Relaxed structures: Fm-3m Yb(111) on Fm-3m Cu(111)

4 cells of Yb(111) on 9 of Cu(111), with [1-10] along [10-1]; the film is strained by +0.1% and +0.1% in the plane and +0.0% along its normal. The learned potential PET-MAD placed the film on the substrate, for up to three pairs of terminations. DFT then relaxed up to 6 Å on each side of the interface, with the rest of the substrate held and the rest of the film rigid, and the same atoms of each slab alone.

The interface (Cu54Yb16), relaxed in r2SCAN+rVV10:
70
Lattice="7.5718 0 0 -3.7859 6.5574 0 0 0 35.84" pbc="T T F"
Cu 1.262 0.724 6.776
Cu 3.786 0.724 6.776
Cu 6.31 0.724 6.776
Cu 0.001 2.909 6.776
Cu 2.524 2.909 6.776
Cu 5.048 2.909 6.776
Cu -1.261 5.095 6.776
Cu 1.262 5.095 6.776
Cu 3.786 5.095 6.776
Cu 0 1.452 8.803
Cu 2.524 1.452 8.803
Cu 5.048 1.452 8.803
Cu -1.262 3.638 8.803
Cu 1.262 3.638 8.803
Cu 3.786 3.638 8.803
Cu -2.524 5.824 8.803
Cu 0 5.824 8.803
Cu 2.524 5.824 8.803
Cu 0.005 0.002 10.836
Cu 2.529 0.002 10.836
Cu 5.053 0.002 10.836
Cu -1.257 2.188 10.836
Cu 1.267 2.188 10.836
Cu 3.791 2.188 10.836
Cu -2.519 4.374 10.836
Cu 0.005 4.374 10.836
Cu 2.529 4.374 10.836
Cu 1.273 0.741 12.886
Cu 3.783 0.736 12.914
Cu 6.305 0.743 12.873
Cu 0.001 2.929 12.89
Cu 2.525 2.917 12.916
Cu 5.05 2.921 12.907
Cu -1.254 5.102 12.89
Cu 1.252 5.099 12.882
Cu 3.791 5.097 12.874
Cu 0.002 1.49 14.894
Cu -2.507 5.83 14.898
Cu 2.507 5.829 14.861
Cu 2.526 1.469 15.006
Cu 5.04 1.476 14.96
Cu 3.789 3.644 14.969
Cu -1.257 3.658 14.981
Cu 1.25 3.651 14.973
Cu -0.01 5.829 14.969
Cu 7.55 0.008 16.803
Cu 5.08 0.006 16.954
Cu 6.319 2.164 17.017
Cu 2.529 4.425 16.965
Cu 5.02 4.417 17.034
Cu 2.488 0.005 17.063
Cu 1.232 2.177 17.065
Cu 3.794 2.205 17.145
Cu 0.008 4.393 17.147
Yb 0.291 0.142 19.427
Yb 4.034 0.138 19.48
Yb -1.628 3.41 19.492
Yb 2.158 3.402 19.486
Yb 0.279 2.273 22.516
Yb 4.063 2.278 22.524
Yb -1.619 5.56 22.515
Yb 2.174 5.561 22.509
Yb 2.172 1.197 25.49
Yb 5.957 1.197 25.49
Yb 0.279 4.476 25.49
Yb 4.065 4.476 25.49
Yb 0.275 0.113 28.649
Yb 4.061 0.113 28.649
Yb -1.618 3.392 28.649
Yb 2.168 3.392 28.649

The strained slab of Fm-3m Yb(111) alone (Yb16), relaxed in r2SCAN+rVV10:
16
Lattice="7.5718 0 0 -3.7859 6.5574 0 0 0 23.04" pbc="T T F"
Yb 0.272 0.249 7.303
Yb 4.058 0.249 7.303
Yb -1.621 3.528 7.303
Yb 2.165 3.528 7.303
Yb 0.277 2.433 10.191
Yb 4.063 2.433 10.191
Yb -1.616 5.711 10.191
Yb 2.17 5.711 10.191
Yb 2.169 1.341 13.128
Yb 5.955 1.341 13.128
Yb 0.276 4.619 13.128
Yb 4.062 4.619 13.128
Yb 0.273 0.257 16.287
Yb 4.059 0.257 16.287
Yb -1.62 3.535 16.287
Yb 2.166 3.535 16.287
